Relaxed surfaces of Ta5N6 (P63/mcm)

Miller indices refer to the conventional cell with roughly a = 5.2 Å, c = 10.4 Å. A slab's termination, or an adsorbate's site, needn't be the most stable one. Unless it was free, the lattice is the bulk crystal's, which may come from another functional.

A (11-20) slab (48 N and 40 Ta atoms), relaxed in r2SCAN:
88
Lattice="8.9811 0 0 0 10.421 0 0 0 26.1827" pbc="T T F"
Ta 1.474 7.816 7.664
Ta 7.507 7.816 7.664
Ta 4.491 7.816 7.771
N 0 6.424 8.32
N 2.923 6.487 8.345
N 6.058 6.487 8.345
N 2.923 9.144 8.345
N 6.058 9.144 8.345
N 0 9.207 8.32
Ta 1.536 5.282 9.352
Ta 7.445 5.282 9.352
Ta 1.536 10.349 9.352
Ta 7.445 10.349 9.352
N 0 1.266 9.886
N 0 3.945 9.886
N 2.935 1.266 10.054
N 6.047 1.266 10.054
N 2.935 3.945 10.054
N 6.047 3.945 10.054
Ta 3.056 7.816 10.133
Ta 5.925 7.816 10.133
Ta 0 7.816 10.157
Ta 4.491 2.605 10.719
Ta 1.434 2.605 10.833
Ta 7.547 2.605 10.833
N 1.513 6.495 10.955
N 7.469 6.495 10.955
N 1.513 9.136 10.955
N 7.469 9.136 10.955
N 4.491 6.481 11.069
N 4.491 9.151 11.069
Ta 2.997 0.04 11.784
Ta 5.985 0.04 11.784
Ta 2.997 5.171 11.784
Ta 5.985 5.171 11.784
N 4.491 1.304 12.542
N 4.491 3.907 12.542
N 1.537 1.279 12.626
N 7.444 1.279 12.626
N 1.537 3.932 12.626
N 7.444 3.932 12.626
Ta 1.455 7.816 12.707
Ta 7.526 7.816 12.707
Ta 4.491 7.816 12.819
Ta 0 2.605 13.363
Ta 3.036 2.605 13.476
Ta 5.945 2.605 13.476
N 0 6.514 13.64
N 2.954 6.489 13.556
N 6.028 6.489 13.556
N 0 9.117 13.64
N 2.954 9.142 13.556
N 6.028 9.142 13.556
Ta 1.494 5.25 14.398
Ta 7.487 5.25 14.398
Ta 1.494 10.381 14.398
Ta 7.487 10.381 14.398
N 0 1.27 15.114
N 0 3.94 15.114
N 2.978 1.285 15.228
N 6.003 1.285 15.228
N 2.978 3.926 15.228
N 6.003 3.926 15.228
Ta 3.056 7.816 15.35
Ta 5.925 7.816 15.35
Ta 0 7.816 15.463
Ta 4.491 2.605 16.025
Ta 1.435 2.605 16.05
Ta 7.546 2.605 16.05
N 1.556 6.476 16.128
N 7.425 6.476 16.128
N 1.556 9.155 16.128
N 7.425 9.155 16.128
N 4.491 6.476 16.297
N 4.491 9.155 16.297
Ta 2.954 0.072 16.831
Ta 6.027 0.072 16.831
Ta 2.954 5.139 16.831
Ta 6.027 5.139 16.831
N 1.567 1.277 17.837
N 7.414 1.277 17.837
N 1.567 3.934 17.837
N 7.414 3.934 17.837
N 4.491 1.214 17.862
N 4.491 3.997 17.862
Ta 0 2.605 18.412
Ta 3.016 2.605 18.519
Ta 5.965 2.605 18.519

A (0001) slab (12 N and 10 Ta atoms), relaxed in r2SCAN:
22
Lattice="5.1852 0 0 -2.5926 4.4906 0 0 0 25.321" pbc="T T F"
Ta 2.593 1.497 7.821
N 3.421 0.031 8.73
N 0.909 1.512 8.73
N 3.448 2.947 8.73
Ta -0.795 1.476 10.068
Ta 1.711 3.064 10.068
Ta -0.917 4.441 10.068
N 3.417 0.012 11.406
N 0.894 1.525 11.406
N 3.466 2.953 11.406
Ta 2.593 1.497 12.601
Ta 0 2.994 12.72
N -0.874 1.537 13.915
N 1.698 2.965 13.915
N -0.824 4.479 13.915
Ta 3.509 0.05 15.253
Ta 0.881 1.426 15.253
Ta 3.387 3.014 15.253
N -0.855 1.543 16.591
N 1.684 2.978 16.591
N -0.829 4.46 16.591
Ta 0 2.994 17.5

A (11-22) slab (60 N and 50 Ta atoms), relaxed in r2SCAN:
110
Lattice="8.9811 0 0 0 11.6398 0 0 0 26.7842" pbc="T T F"
N 0 7.371 7.562
N 1.652 10.051 7.915
N 7.329 10.051 7.915
N 4.491 3.822 8.407
N 1.613 3.955 8.5
N 7.368 3.955 8.5
Ta 0 5.448 8.509
Ta 3.036 5.472 8.528
Ta 5.945 5.472 8.528
Ta 1.473 8.203 8.554
Ta 7.508 8.203 8.554
N 4.491 0.852 8.702
Ta 2.974 2.361 8.867
Ta 6.007 2.361 8.867
N 1.564 0.884 8.991
N 7.418 0.884 8.991
Ta 0 10.971 9
Ta 3.001 10.915 9.155
Ta 5.98 10.915 9.155
N 1.466 6.281 9.779
N 4.491 6.271 9.76
N 7.515 6.281 9.779
N 0 8.962 9.93
N 2.947 8.942 10.087
N 6.034 8.942 10.087
Ta 1.445 4.313 10.693
Ta 4.491 4.275 10.746
Ta 7.536 4.313 10.693
N 2.956 2.72 10.823
N 6.025 2.72 10.823
N 0 2.687 10.931
Ta 2.991 7.06 10.975
Ta 5.99 7.06 10.975
Ta 1.457 1.152 11.057
Ta 7.524 1.152 11.057
N 0 11.308 11.218
N 2.962 11.326 11.299
N 6.019 11.326 11.299
Ta 4.491 9.792 11.407
Ta 1.446 9.724 11.452
Ta 7.535 9.724 11.452
N 0 5.089 12.141
N 2.961 5.131 12.051
N 6.02 5.131 12.051
N 4.491 7.827 12.339
N 1.554 7.76 12.421
N 7.427 7.76 12.421
Ta 3.042 3.14 12.999
Ta 5.939 3.14 12.999
Ta 0 3.115 13.074
N 4.491 1.532 13.215
N 1.531 1.566 13.18
N 7.45 1.566 13.18
Ta 2.981 0.045 13.392
Ta 6 0.045 13.392
Ta 1.541 5.865 13.392
Ta 7.44 5.865 13.392
N 1.531 10.163 13.604
N 4.491 10.198 13.57
N 7.45 10.163 13.604
Ta 0 8.615 13.71
Ta 3.042 8.59 13.785
Ta 5.939 8.59 13.785
N 4.491 3.903 14.446
N 1.554 3.97 14.363
N 7.427 3.97 14.363
N 0 6.641 14.644
N 2.961 6.599 14.733
N 6.02 6.599 14.733
Ta 1.446 2.006 15.332
Ta 7.535 2.006 15.332
Ta 4.491 1.938 15.377
N 2.962 0.404 15.485
N 6.019 0.404 15.485
N 0 0.422 15.566
Ta 1.457 10.578 15.727
Ta 7.524 10.578 15.727
Ta 2.991 4.67 15.809
Ta 5.99 4.67 15.809
N 0 9.043 15.853
Ta 4.491 7.455 16.039
N 2.956 9.01 15.962
N 6.025 9.01 15.962
Ta 1.445 7.417 16.091
Ta 7.536 7.417 16.091
N 2.947 2.788 16.697
N 6.034 2.788 16.697
N 0 2.768 16.854
N 1.466 5.449 17.005
N 7.515 5.449 17.005
N 4.491 5.459 17.024
Ta 3.001 0.815 17.629
Ta 5.98 0.815 17.629
Ta 0 0.759 17.784
N 1.564 10.846 17.793
N 7.418 10.846 17.793
Ta 2.974 9.369 17.917
Ta 6.007 9.369 17.917
N 4.491 10.878 18.082
Ta 1.473 3.527 18.23
Ta 7.508 3.527 18.23
Ta 0 6.282 18.276
Ta 3.036 6.258 18.256
Ta 5.945 6.258 18.256
N 1.613 7.775 18.285
N 7.368 7.775 18.285
N 4.491 7.908 18.377
N 1.652 1.679 18.869
N 7.329 1.679 18.869
N 0 4.359 19.223

A (11-23) slab (60 N and 50 Ta atoms), relaxed in r2SCAN:
110
Lattice="8.9811 0 0 4.4906 13.0035 0 0 0 25.2886" pbc="T T F"
N 11.809 9.068 7.897
Ta 5.86 11.373 7.855
N 6.068 9.403 8.071
N 1.566 2.742 8.213
N 4.505 2.736 8.24
N 7.447 2.692 8.203
N 9.01 9.232 8.285
Ta 9.035 1.32 8.437
Ta 5.926 1.131 8.501
Ta 3.039 1.171 8.489
Ta 6.096 4.149 8.549
N 4.533 5.757 8.478
N 10.587 5.841 8.471
N 7.388 5.899 8.462
Ta 2.936 4.164 8.568
Ta 9.03 7.172 8.754
Ta 3.097 7.373 8.752
Ta 5.929 7.468 8.765
N 7.461 11.969 8.876
N 10.51 12.004 8.889
N 4.462 12.118 8.884
Ta 10.688 9.979 9.128
Ta 7.626 9.852 9.475
N 10.536 7.885 10.13
N 4.488 7.861 10.221
N 7.488 7.888 10.184
Ta 1.504 2.594 10.429
Ta 7.503 2.605 10.418
Ta 8.964 12.502 10.36
Ta 12.007 12.478 10.391
N 5.989 1.077 10.54
N 8.98 1.076 10.542
Ta 5.938 12.489 10.47
N 2.991 1.07 10.563
N 2.969 4.206 10.581
N 6.037 4.227 10.562
N 8.989 4.129 10.665
Ta 7.542 5.796 10.699
Ta 10.446 5.764 10.735
Ta 4.497 5.734 10.797
N 11.894 10.391 10.933
N 8.99 10.455 10.937
N 6.032 10.389 11.056
Ta 2.939 8.408 11.561
Ta 5.97 8.403 11.603
N 2.97 6.341 12.229
N 6.036 6.338 12.216
N 8.993 6.245 12.27
Ta 7.526 10.941 12.517
Ta 10.414 10.928 12.472
Ta 4.478 10.997 12.459
Ta 6.03 1.045 12.623
N 7.427 2.637 12.643
N 6.044 12.515 12.646
N 11.909 12.502 12.617
N 8.969 12.567 12.551
Ta 2.952 1.104 12.665
N 1.563 2.65 12.671
N 4.503 2.585 12.737
Ta 3.057 4.224 12.816
Ta 5.946 4.211 12.772
Ta 8.993 4.155 12.83
N 4.479 8.907 13.019
N 7.436 8.814 13.073
N 10.501 8.811 13.06
Ta 7.502 6.749 13.685
Ta 10.532 6.744 13.728
N 7.44 4.763 14.232
N 4.481 4.697 14.351
N 10.558 4.761 14.356
Ta 8.975 9.418 14.491
Ta 5.93 9.356 14.589
Ta 12.007 9.388 14.553
N 4.482 11.023 14.623
N 2.992 1.072 14.749
N 5.99 1.078 14.726
N 8.983 1.072 14.746
N 7.434 10.924 14.727
N 10.503 10.946 14.707
Ta 7.533 2.663 14.819
Ta 1.465 2.674 14.898
Ta 4.508 2.65 14.928
Ta 5.968 12.547 14.871
Ta 11.968 12.558 14.859
N 5.984 7.264 15.105
N 8.983 7.291 15.067
N 2.936 7.267 15.159
Ta 5.846 5.3 15.814
Ta 2.783 5.173 16.16
N 9.01 3.034 16.404
N 2.962 3.148 16.4
N 6.01 3.183 16.413
Ta 7.542 7.684 16.523
Ta 10.374 7.779 16.536
Ta 4.442 7.98 16.534
Ta 7.376 11.003 16.739
Ta 10.536 10.988 16.721
Ta 3.055 1.018 16.788
Ta 5.942 0.978 16.8
N 6.083 9.253 16.826
N 11.866 9.31 16.818
N 8.938 9.395 16.811
Ta 8.928 0.829 16.852
N 4.462 5.92 17.004
N 8.967 12.416 17.049
N 11.906 12.41 17.076
N 6.025 12.46 17.086
N 7.403 5.749 17.217
Ta 7.611 3.779 17.434
N 10.644 6.084 17.392

A (11-21) slab (60 N and 50 Ta atoms), relaxed in r2SCAN with the first 44 atoms held:
110
Lattice="8.9811 0 0 4.4906 10.7387 0 0 0 28.3966" pbc="T T F"
N 2.957 4.62 11.774
N 6.024 4.62 11.774
N 8.981 4.605 11.835
N 4.491 9.89 12.173
N 7.448 9.875 12.234
N 10.514 9.875 12.234
Ta 1.497 3.179 12.327
Ta 7.484 3.179 12.327
N 6.024 7.221 12.421
N 11.938 7.221 12.421
N 8.981 7.205 12.482
N 8.981 1.752 12.819
N 2.957 1.737 12.881
N 6.024 1.737 12.881
Ta 4.491 0.245 13.329
Ta 1.455 0.227 13.399
Ta 7.526 0.227 13.399
Ta 7.484 8.235 13.585
Ta 10.478 8.235 13.585
Ta 3.035 5.504 13.772
Ta 5.946 5.504 13.772
Ta 8.981 5.487 13.841
N 7.448 3.994 14.29
N 10.514 3.994 14.29
N 4.491 3.979 14.351
N 6.024 9.249 14.75
N 11.938 9.249 14.75
N 8.981 9.265 14.688
Ta 2.994 2.553 14.843
Ta 5.987 2.553 14.843
N 7.448 6.595 14.936
N 10.514 6.595 14.936
N 4.491 6.579 14.998
N 4.491 1.126 15.335
N 1.533 1.111 15.397
N 7.448 1.111 15.397
Ta 4.491 10.357 15.845
Ta 7.526 10.34 15.915
Ta 10.436 10.34 15.915
Ta 5.987 7.609 16.101
Ta 11.975 7.609 16.101
Ta 7.526 4.878 16.287
Ta 10.436 4.878 16.287
Ta 4.491 4.861 16.357
N 8.981 8.603 7.549
Ta 7.536 9.312 8.696
Ta 10.426 9.312 8.696
Ta 3.038 6.774 8.939
Ta 5.943 6.774 8.939
Ta 8.981 6.754 8.876
N 4.491 5.13 9.133
N 7.38 5.279 9.214
N 10.582 5.279 9.214
N 8.981 10.444 9.669
N 6.069 10.52 9.729
N 11.893 10.52 9.729
Ta 2.962 3.856 9.92
Ta 6.019 3.856 9.92
N 4.491 7.808 9.979
N 7.534 7.829 10.016
N 10.428 7.829 10.016
N 4.491 2.394 10.166
N 1.577 2.382 10.378
N 7.404 2.382 10.378
Ta 8.981 0.915 10.716
Ta 3.044 0.856 10.839
Ta 5.937 0.856 10.839
Ta 5.94 8.873 11.018
Ta 12.022 8.873 11.018
Ta 7.535 6.131 11.274
Ta 10.427 6.131 11.274
Ta 4.491 6.084 11.358
N 2.984 3.368 16.783
N 5.997 3.368 16.783
N 8.981 3.371 16.84
N 4.491 8.635 17.182
N 7.433 8.618 17.268
N 10.529 8.618 17.268
Ta 1.477 1.988 17.355
Ta 7.504 1.988 17.355
N 2.944 5.971 17.466
N 6.037 5.971 17.466
N 8.981 5.883 17.608
N 8.981 0.524 17.792
N 2.96 0.48 17.909
N 6.021 0.48 17.909
Ta 8.981 9.7 18.349
Ta 5.929 9.725 18.38
Ta 12.033 9.725 18.38
Ta 3.011 4.168 18.771
Ta 5.97 4.168 18.771
Ta 8.981 4.124 18.938
Ta 7.427 6.882 18.851
Ta 10.535 6.882 18.851
N 1.535 2.658 19.344
N 7.447 2.658 19.344
N 4.491 2.796 19.558
Ta 2.97 1.302 19.725
Ta 6.011 1.302 19.725
N 7.355 5.235 19.832
N 10.607 5.235 19.832
N 8.981 7.959 19.806
N 6.01 8.053 19.835
N 11.952 8.053 19.835
N 6.096 10.612 20.438
N 11.867 10.612 20.438
N 8.981 10.669 20.463
Ta 4.491 9.22 20.693
Ta 7.51 9.135 20.78
Ta 10.452 9.135 20.78

A (20-23) slab (72 N and 60 Ta atoms), relaxed in r2SCAN with the first 55 atoms held:
132
Lattice="5.1852 0 0 2.5926 24.8168 0 0 0 27.8409" pbc="T T F"
N 4.3 13.358 11.652
Ta 0.84 2.479 11.755
N 1.771 16.441 11.819
Ta 5.185 5.502 11.878
N 6.071 19.399 11.905
Ta 4.273 8.502 12.035
Ta 5.185 11.503 12.192
N 3.478 22.422 12.164
N 1.771 0.563 12.25
Ta 6.025 14.526 12.314
N 4.3 3.646 12.417
N 3.478 6.545 12.595
Ta 4.345 20.482 12.698
N 6.007 9.627 12.762
N 1.707 12.585 12.848
Ta 5.185 23.505 12.82
Ta 3.505 1.689 12.978
Ta 2.593 4.689 13.135
N 4.3 15.609 13.107
N 3.415 18.567 13.193
Ta 1.752 7.712 13.257
N 6.071 21.649 13.36
N 6.893 24.548 13.538
Ta 3.433 13.668 13.641
N 1.771 2.814 13.705
N 0.885 5.772 13.791
Ta 2.593 16.691 13.763
Ta 6.866 19.692 13.92
N 3.478 8.795 14.05
N 4.363 11.753 14.136
Ta 2.593 22.692 14.078
Ta 0.84 0.899 14.2
N 1.707 14.836 14.303
N 6.071 17.734 14.481
Ta 4.345 6.855 14.584
N 3.415 20.817 14.648
Ta 5.185 9.878 14.706
N 4.3 23.775 14.734
Ta 6.097 12.878 14.863
N 4.3 1.981 14.993
Ta 5.185 15.879 15.02
N 3.415 4.939 15.079
Ta 4.345 18.902 15.143
N 0.885 8.022 15.246
N 1.707 10.921 15.424
Ta 3.433 0.041 15.527
Ta 2.593 3.064 15.649
N 4.363 14.003 15.591
N 3.478 16.961 15.677
Ta 1.68 6.065 15.806
N 6.071 19.985 15.935
Ta 2.593 9.065 15.963
N 6.956 22.943 16.022
Ta 3.433 12.088 16.085
N 1.707 1.208 16.188
N 4.195 6.801 7.571
N 3.266 9.684 7.592
Ta 3.474 4.951 8.173
Ta 2.712 7.913 8.259
N 4.455 3.076 8.442
Ta 1.859 10.79 8.376
N 3.586 0.077 8.46
N 1.735 5.965 8.516
N 6.049 8.926 8.814
N 3.322 11.976 9.021
Ta 5.029 1.224 9.117
Ta 6.871 23.023 9.118
Ta 5.324 6.988 9.235
Ta 0.923 4.137 9.322
Ta 4.366 10.165 9.438
N 6.77 18.101 9.408
N 5.921 21.11 9.392
N 3.402 24.055 9.495
N 1.715 2.143 9.758
N 4.313 5.263 9.991
N 3.526 8.198 10.014
Ta 6.078 16.217 10.038
Ta 5.344 19.266 10.065
Ta 2.445 0.183 10.156
Ta 4.248 22.168 10.241
N 6.083 11.261 10.275
N 1.817 14.318 10.28
N 4.357 17.251 10.423
Ta 3.426 3.341 10.459
Ta 2.585 12.515 10.736
N 3.457 20.161 10.69
Ta 1.75 9.295 10.821
N 4.261 1.4 10.92
N 6.038 23.283 10.944
Ta 2.741 18.208 11.097
N 1.71 4.403 11.25
Ta 3.543 15.341 11.162
N 0.813 7.372 11.303
N 3.506 10.475 11.428
Ta 6.938 21.353 11.4
N 0.852 4.115 16.363
Ta 6.941 18.032 16.443
N 3.4 7.18 16.541
N 4.291 10.149 16.591
Ta 2.76 21.191 16.748
Ta 3.544 24.068 16.685
N 1.664 13.154 16.93
N 6.043 16.098 16.89
Ta 5.06 2.149 16.991
Ta 4.354 5.242 17.023
N 3.463 19.233 17.153
Ta 5.993 11.216 17.381
N 4.362 22.15 17.43
N 4.458 0.275 17.584
N 3.524 3.241 17.632
Ta 4.254 17.215 17.597
Ta 5.043 14.391 17.695
N 0.878 6.324 17.824
N 1.688 9.302 17.8
Ta 5.354 20.12 17.771
Ta 6.087 23.203 17.81
N 4.293 12.408 18.093
Ta 1.954 4.33 18.171
N 3.404 15.323 18.34
N 5.925 18.278 18.446
N 6.775 21.307 18.416
Ta 3.484 10.374 18.522
Ta 2.572 7.536 18.617
Ta 2.422 13.283 18.738
Ta 6.874 16.343 18.717
N 3.445 5.618 18.999
N 4.297 8.525 19.24
N 1.823 11.447 19.377
N 6.199 14.476 19.394
Ta 5.122 6.707 19.505
Ta 6.057 9.51 19.655
N 1.507 7.582 20.336
